Relaxed structures: I213 Hg3S2Cl2(100) on Fd-3m Si(100)

1 cell of Hg3S2Cl2(100) on 5 of Si(100), with [001] along [01-3]; the film is strained by −4.3% and −4.3% in the plane and +6.7% along its normal. The learned potential PET-MAD placed the film on the substrate, for up to three pairs of terminations. DFT then relaxed up to 6 Å on each side of the interface, with the rest of the substrate held and the rest of the film rigid, and the same atoms of each slab alone.

The interface (20 Cl, 10 H, 30 Hg, 20 S and 85 Si atoms), relaxed in r2SCAN+rVV10:
165
Lattice="3.8403 7.6806 0 -7.6806 3.8403 0 0 0 60.48" pbc="T T F"
H -1.918 1.659 6.557
H -5.758 5.5 6.557
H -1.918 5.5 6.557
H 1.923 5.5 6.557
H -1.918 9.34 6.557
H -5.766 3.691 7.707
H -1.926 3.691 7.707
H -5.766 7.531 7.707
H -1.926 7.531 7.707
H 1.915 7.531 7.707
Si -1.921 2.223 7.931
Si -5.761 6.063 7.931
Si -1.92 6.063 7.931
Si 1.92 6.063 7.931
Si -1.921 9.904 7.931
Si -0.001 1.895 9.222
Si -3.842 5.736 9.222
Si -0.001 5.736 9.222
Si -3.842 9.576 9.222
Si -0.001 9.576 9.222
Si -3.84 3.818 10.579
Si 0 3.818 10.579
Si -3.84 7.658 10.579
Si 0 7.658 10.579
Si -3.84 11.498 10.579
Si -5.761 3.842 11.935
Si -1.921 3.842 11.935
Si 1.92 3.842 11.935
Si -1.921 7.683 11.935
Si 1.92 7.683 11.935
Si -1.92 1.92 13.289
Si -5.76 5.76 13.289
Si -1.92 5.76 13.289
Si 1.92 5.76 13.289
Si -1.92 9.601 13.289
Si -3.84 1.92 14.647
Si 0 1.92 14.647
Si -3.84 5.76 14.647
Si 0 5.76 14.647
Si -3.84 9.601 14.647
Si 0 0 16.005
Si -3.84 3.84 16.005
Si 0 3.84 16.005
Si -3.84 7.681 16.005
Si 0 7.681 16.005
Si -5.76 3.84 17.363
Si -1.92 3.84 17.363
Si 1.92 3.84 17.363
Si -1.92 7.681 17.363
Si 1.92 7.681 17.363
Si -1.92 1.92 18.72
Si -5.76 5.76 18.72
Si -1.92 5.76 18.72
Si 1.92 5.76 18.72
Si -1.92 9.601 18.72
Si -3.84 1.92 20.078
Si 0 1.92 20.078
Si -3.84 5.76 20.078
Si 0 5.76 20.078
Si -3.84 9.601 20.078
Si 0 0 21.436
Si -3.84 3.84 21.436
Si 0 3.84 21.436
Si -3.84 7.681 21.436
Si 0 7.681 21.436
Si -5.76 3.84 22.794
Si -1.92 3.84 22.794
Si 1.92 3.84 22.794
Si -1.92 7.681 22.794
Si 1.92 7.681 22.794
Si -1.92 1.92 24.151
Si -5.76 5.76 24.151
Si -1.92 5.76 24.151
Si 1.92 5.76 24.151
Si -1.92 9.601 24.151
Si -3.842 1.951 25.543
Si 0.001 1.964 25.503
Si -3.85 5.708 25.51
Si -0.001 5.807 25.493
Si -3.844 9.534 25.513
Si 3.832 7.67 26.768
Si -0.019 3.923 26.859
Si -3.871 7.574 26.895
Si 0.032 7.705 26.884
Si -3.895 3.849 26.969
Si -1.888 7.646 28.207
Si 1.986 7.659 28.206
Si -1.921 3.846 28.253
Si 1.858 3.801 28.294
Si -5.894 3.876 28.284
Si 2.646 5.735 29.426
Si -2.601 9.553 29.379
Si -1.422 1.897 29.473
Si -6.705 5.767 29.49
Si -1.837 5.764 29.631
Cl -3.777 6.189 30.341
Cl -1.805 9.466 31.312
Cl 2.183 5.87 31.467
Cl -6.45 5.774 31.581
Hg -1.967 1.786 31.855
Hg -1.134 5.294 31.95
Hg -3.618 4.111 33.076
S -2.025 1.688 34.239
S -3.977 7.065 34.335
Hg -3.101 9.3 34.307
S -6.148 3.82 34.374
S -0.566 5.298 34.368
Hg 0.649 7.378 34.543
Hg 1.444 4.028 34.601
Cl 2.461 6.131 36.532
Cl -1.177 8.317 36.575
Hg -6.312 3.697 36.757
Hg -3.558 6.918 36.787
Cl 0.776 2.687 36.903
Cl -3.229 4.247 36.859
Hg -1.25 3.458 38.667
S -2.086 1.218 39.098
Hg 1.871 4.918 39.126
S -0.408 5.695 39.097
Hg -0.526 9.674 39.126
S -6.36 3.34 39.162
S -3.82 7.405 39.163
Hg -5.094 5.375 39.589
Cl 0.722 2.641 41.376
Cl -3.224 4.272 41.376
Hg -1.787 1.324 41.525
Hg -0.711 5.582 41.525
Cl 2.5 6.215 41.668
Cl -1.157 8.377 41.673
Hg -3.17 9.219 43.454
S -1.9 1.645 43.949
Hg -3.889 2.998 43.913
S -6.169 3.775 43.884
Hg 1.395 3.914 43.912
S -0.599 5.26 43.949
S -4.006 6.979 43.885
Hg 0.666 7.295 44.375
Cl 2.536 6.192 46.163
Cl -1.198 8.401 46.162
Hg -6.472 3.662 46.311
Hg -3.707 7.085 46.312
Cl 0.764 2.617 46.459
Cl -3.26 4.295 46.455
Hg -1.25 3.458 48.24
S -2.086 1.218 48.671
S -6.36 3.34 48.735
Hg 1.871 4.918 48.699
S -0.408 5.695 48.67
S -3.82 7.405 48.735
Hg -0.526 9.674 48.699
Hg -5.093 5.374 49.142
Cl 0.747 2.667 50.964
Cl -3.236 4.242 50.954
Hg -1.688 1.35 51.067
Hg -0.803 5.566 51.065
Cl -1.119 8.364 51.35
Cl 2.466 6.23 51.351
Hg -4.024 2.975 53.448
S -1.96 1.682 53.507
Hg 1.534 3.942 53.454
S -0.534 5.231 53.503
Hg 0.676 7.295 53.52
Hg -3.166 9.223 53.717
S -6.187 3.751 53.824
S -3.982 7.019 53.857

The strained slab of I213 Hg3S2Cl2(100) alone (20 Cl, 30 Hg and 20 S atoms), relaxed in r2SCAN+rVV10:
70
Lattice="3.8403 7.6806 0 -7.6806 3.8403 0 0 0 35.84" pbc="T T F"
Cl 0.707 2.679 6.72
Cl -3.114 3.831 6.97
Cl -1.419 8.16 7.233
Hg -2.001 5.859 7.521
Cl 2.405 6.695 7.51
Hg -0.915 1.626 8.052
Hg -3.394 9.4 9.119
Hg 1.231 4.007 9.464
S -4.16 7.12 9.548
S -6.221 3.89 9.611
Hg -4.01 2.997 9.758
S -0.789 5.206 9.793
Hg 0.457 7.228 10.001
S -2.124 1.599 10.133
Cl 2.476 6.188 11.817
Cl -1.394 8.543 11.851
Hg -6.623 3.785 12.033
Hg -3.863 7.221 12.003
Cl 0.681 2.739 12.181
Cl -3.436 4.423 12.218
Hg -1.382 3.563 13.942
S -2.217 1.323 14.373
S -6.491 3.444 14.437
Hg 1.74 5.023 14.401
S -0.54 5.799 14.372
S -3.952 7.51 14.438
Hg -0.657 9.779 14.401
Hg -5.226 5.479 14.863
Cl 0.59 2.745 16.651
Cl -3.356 4.377 16.651
Hg -1.919 1.429 16.8
Hg -0.843 5.686 16.8
Cl 2.369 6.32 16.943
Cl -1.288 8.482 16.948
Hg -3.302 9.323 18.728
S -2.032 1.749 19.224
Hg -4.021 3.102 19.188
S -6.3 3.879 19.159
Hg 1.263 4.018 19.187
S -0.731 5.364 19.224
S -4.138 7.083 19.16
Hg 0.535 7.399 19.65
Cl 2.405 6.297 21.438
Cl -1.33 8.506 21.437
Hg -6.603 3.766 21.586
Hg -3.839 7.189 21.586
Cl 0.632 2.721 21.734
Cl -3.392 4.4 21.73
Hg -1.382 3.563 23.515
S -2.217 1.323 23.946
S -0.54 5.799 23.945
S -6.491 3.444 24.01
Hg 1.74 5.023 23.974
S -3.952 7.51 24.01
Hg -0.657 9.779 23.974
Hg -5.225 5.478 24.417
Cl 0.616 2.772 26.239
Cl -3.368 4.347 26.229
Hg -1.819 1.454 26.342
Hg -0.935 5.671 26.34
Cl 2.334 6.334 26.626
Cl -1.251 8.468 26.625
Hg -4.156 3.079 28.723
Hg 1.402 4.046 28.729
S -2.092 1.786 28.782
S -0.665 5.335 28.778
Hg 0.544 7.399 28.795
Hg -3.298 9.328 28.991
S -6.319 3.855 29.099
S -4.114 7.123 29.132

The interface (20 Cl, 10 H, 30 Hg, 20 S and 85 Si atoms), relaxed in r2SCAN+rVV10:
165
Lattice="3.8403 7.6806 0 -7.6806 3.8403 0 0 0 60.48" pbc="T T F"
H -1.918 1.659 6.641
H -5.758 5.5 6.641
H -1.918 5.5 6.641
H 1.923 5.5 6.641
H -1.918 9.34 6.641
H -5.766 3.691 7.791
H -1.926 3.691 7.791
H -5.766 7.531 7.791
H -1.926 7.531 7.791
H 1.915 7.531 7.791
Si -1.921 2.223 8.014
Si -5.761 6.063 8.014
Si -1.92 6.063 8.014
Si 1.92 6.063 8.014
Si -1.921 9.904 8.014
Si -0.001 1.895 9.306
Si -3.842 5.736 9.306
Si -0.001 5.736 9.306
Si -3.842 9.576 9.306
Si -0.001 9.576 9.306
Si -3.84 3.818 10.662
Si 0 3.818 10.662
Si -3.84 7.658 10.662
Si 0 7.658 10.662
Si -3.84 11.498 10.662
Si -5.761 3.842 12.018
Si -1.921 3.842 12.018
Si 1.92 3.842 12.018
Si -1.921 7.683 12.018
Si 1.92 7.683 12.018
Si -1.92 1.92 13.373
Si -5.76 5.76 13.373
Si -1.92 5.76 13.373
Si 1.92 5.76 13.373
Si -1.92 9.601 13.373
Si -3.84 1.92 14.73
Si 0 1.92 14.73
Si -3.84 5.76 14.73
Si 0 5.76 14.73
Si -3.84 9.601 14.73
Si 0 0 16.088
Si -3.84 3.84 16.088
Si 0 3.84 16.088
Si -3.84 7.681 16.088
Si 0 7.681 16.088
Si -5.76 3.84 17.446
Si -1.92 3.84 17.446
Si 1.92 3.84 17.446
Si -1.92 7.681 17.446
Si 1.92 7.681 17.446
Si -1.92 1.92 18.804
Si -5.76 5.76 18.804
Si -1.92 5.76 18.804
Si 1.92 5.76 18.804
Si -1.92 9.601 18.804
Si -3.84 1.92 20.161
Si 0 1.92 20.161
Si -3.84 5.76 20.161
Si 0 5.76 20.161
Si -3.84 9.601 20.161
Si 0 0 21.519
Si -3.84 3.84 21.519
Si 0 3.84 21.519
Si -3.84 7.681 21.519
Si 0 7.681 21.519
Si -5.76 3.84 22.877
Si -1.92 3.84 22.877
Si 1.92 3.84 22.877
Si -1.92 7.681 22.877
Si 1.92 7.681 22.877
Si -1.92 1.92 24.235
Si -5.76 5.76 24.235
Si -1.92 5.76 24.235
Si 1.92 5.76 24.235
Si -1.92 9.601 24.235
Si 0.001 1.957 25.586
Si -3.842 5.666 25.591
Si -0.006 5.772 25.644
Si -0.006 9.566 25.596
Si -3.829 9.681 25.557
Si -3.827 7.689 26.737
Si -3.878 3.725 27.034
Si -0.035 3.834 27.001
Si -7.625 3.921 26.971
Si 0.001 7.706 27.031
Si -5.672 7.651 28.142
Si -2.039 7.732 28.23
Si 1.99 7.726 28.336
Si -1.945 3.773 28.416
Si -5.786 3.816 28.492
Si 2.435 5.716 29.415
Si -2.572 5.804 29.415
Si -4.989 5.849 29.47
Si -2.838 9.508 29.59
Si -1.97 1.858 29.863
Hg -0.195 9.299 31.092
S 1.437 5.584 31.317
S -0.495 1.886 31.534
Hg -1.805 5.814 31.708
Hg -5.353 6.612 31.747
S -2.597 9.027 31.665
S -4.01 4.062 32.137
Hg 2.953 7.178 32.314
Cl 0.646 8.604 34.014
Hg -1.013 2.676 34.051
Cl -1.163 5.412 34.086
Cl -5.636 7.01 34.239
Hg -4.475 3.733 34.336
Cl -3.628 11.015 34.629
Hg -4.605 8.912 36.29
S -2.353 8.084 36.626
S -0.868 2.533 36.697
S -4.483 3.834 36.697
Hg -3.13 5.822 36.661
S 0.855 5.924 36.672
Hg 1.626 8.219 36.661
Hg -6.514 5.107 37.123
Cl -5.407 6.972 38.911
Cl -3.776 10.918 38.911
Hg 0.957 5.64 39.06
Hg -2.466 8.405 39.06
Cl -1.833 5.193 39.203
Cl 0.329 8.85 39.208
Hg -2.67 3.183 40.988
S -0.433 2.341 41.419
S -4.91 4.019 41.42
Hg -4.134 6.299 41.447
Hg 2.63 7.742 41.448
S 1.277 5.754 41.484
S -2.788 8.293 41.484
Hg -0.753 7.027 41.91
Cl -1.856 5.157 43.698
Cl 0.353 8.892 43.697
Hg -0.546 2.644 43.846
Hg -4.804 3.72 43.846
Cl -5.431 6.93 43.994
Cl -3.753 10.954 43.99
Hg -4.59 8.944 45.775
Hg -3.13 5.822 46.234
S 0.851 5.939 46.206
S -2.353 8.102 46.205
Hg 1.626 8.219 46.234
S -0.868 2.533 46.27
S -4.483 3.834 46.27
Hg -6.514 5.107 46.696
Cl -5.407 6.972 48.483
Cl -3.776 10.918 48.484
Hg 0.965 5.631 48.633
Hg -2.468 8.413 48.63
Cl -1.815 5.283 48.796
Cl 0.314 8.757 48.799
Hg -2.659 3.173 50.568
S -0.431 2.327 50.722
S -4.888 4.024 50.7
Hg -4.129 6.246 51.049
S 1.301 5.79 51.078
Hg 2.634 7.791 51.069
S -2.808 8.254 51.074
Hg -0.751 7.026 51.526
Hg -5.591 3.052 52.94
Hg 0.255 3.328 52.966
Cl -1.552 4.952 53.376
Cl 0.053 9.092 53.369
Cl -5.258 6.574 53.778
Cl -3.918 11.266 53.791

The strained slab of I213 Hg3S2Cl2(100) alone (20 Cl, 30 Hg and 20 S atoms), relaxed in r2SCAN+rVV10:
70
Lattice="3.8403 7.6806 0 -7.6806 3.8403 0 0 0 35.84" pbc="T T F"
S 1.254 5.737 6.853
S -2.702 8.306 6.856
Hg -0.724 7.021 6.983
S -0.442 2.252 7.131
Hg -2.644 3.179 7.114
S -4.846 4.109 7.13
Hg -3.949 6.369 7.19
Hg 2.503 7.672 7.193
Cl -1.844 5.111 9.311
Cl 0.4 8.934 9.311
Hg -0.421 2.671 9.565
Hg -4.863 3.695 9.566
Cl -5.363 6.921 9.703
Cl -3.762 10.964 9.703
Hg -4.56 8.941 11.499
Hg -3.098 5.822 11.925
S 0.876 5.947 11.912
S -2.316 8.096 11.912
Hg 1.659 8.219 11.924
S -0.836 2.533 11.961
S -4.451 3.834 11.961
Hg -6.481 5.107 12.387
Cl -5.375 6.972 14.174
Cl -3.743 10.918 14.175
Hg 0.989 5.641 14.323
Hg -2.434 8.405 14.323
Cl -1.8 5.194 14.467
Cl 0.362 8.851 14.471
Hg -2.637 3.183 16.252
S -0.401 2.341 16.682
S -4.877 4.019 16.683
S 1.31 5.754 16.747
Hg -4.102 6.299 16.711
Hg 2.663 7.742 16.711
S -2.756 8.293 16.747
Hg -0.721 7.028 17.173
Cl -1.823 5.157 18.961
Cl 0.386 8.892 18.961
Hg -0.514 2.645 19.109
Hg -4.771 3.72 19.11
Cl -5.399 6.93 19.258
Cl -3.72 10.954 19.253
Hg -4.558 8.944 21.038
S -0.836 2.533 21.533
S -4.451 3.834 21.534
Hg -3.098 5.822 21.497
S 0.883 5.94 21.469
S -2.321 8.102 21.468
Hg 1.659 8.219 21.497
Hg -6.481 5.107 21.96
Cl -5.375 6.972 23.747
Cl -3.743 10.918 23.747
Hg 0.997 5.631 23.896
Hg -2.436 8.413 23.893
Cl -1.782 5.283 24.059
Cl 0.347 8.758 24.063
Hg -2.627 3.173 25.832
S -0.398 2.327 25.985
S -4.856 4.024 25.963
S 1.334 5.79 26.341
Hg -4.096 6.247 26.313
Hg 2.666 7.791 26.333
S -2.775 8.254 26.337
Hg -0.719 7.026 26.79
Hg -5.559 3.052 28.203
Hg 0.287 3.328 28.23
Cl -1.519 4.952 28.64
Cl 0.085 9.092 28.632
Cl -5.225 6.574 29.042
Cl -3.886 11.267 29.054
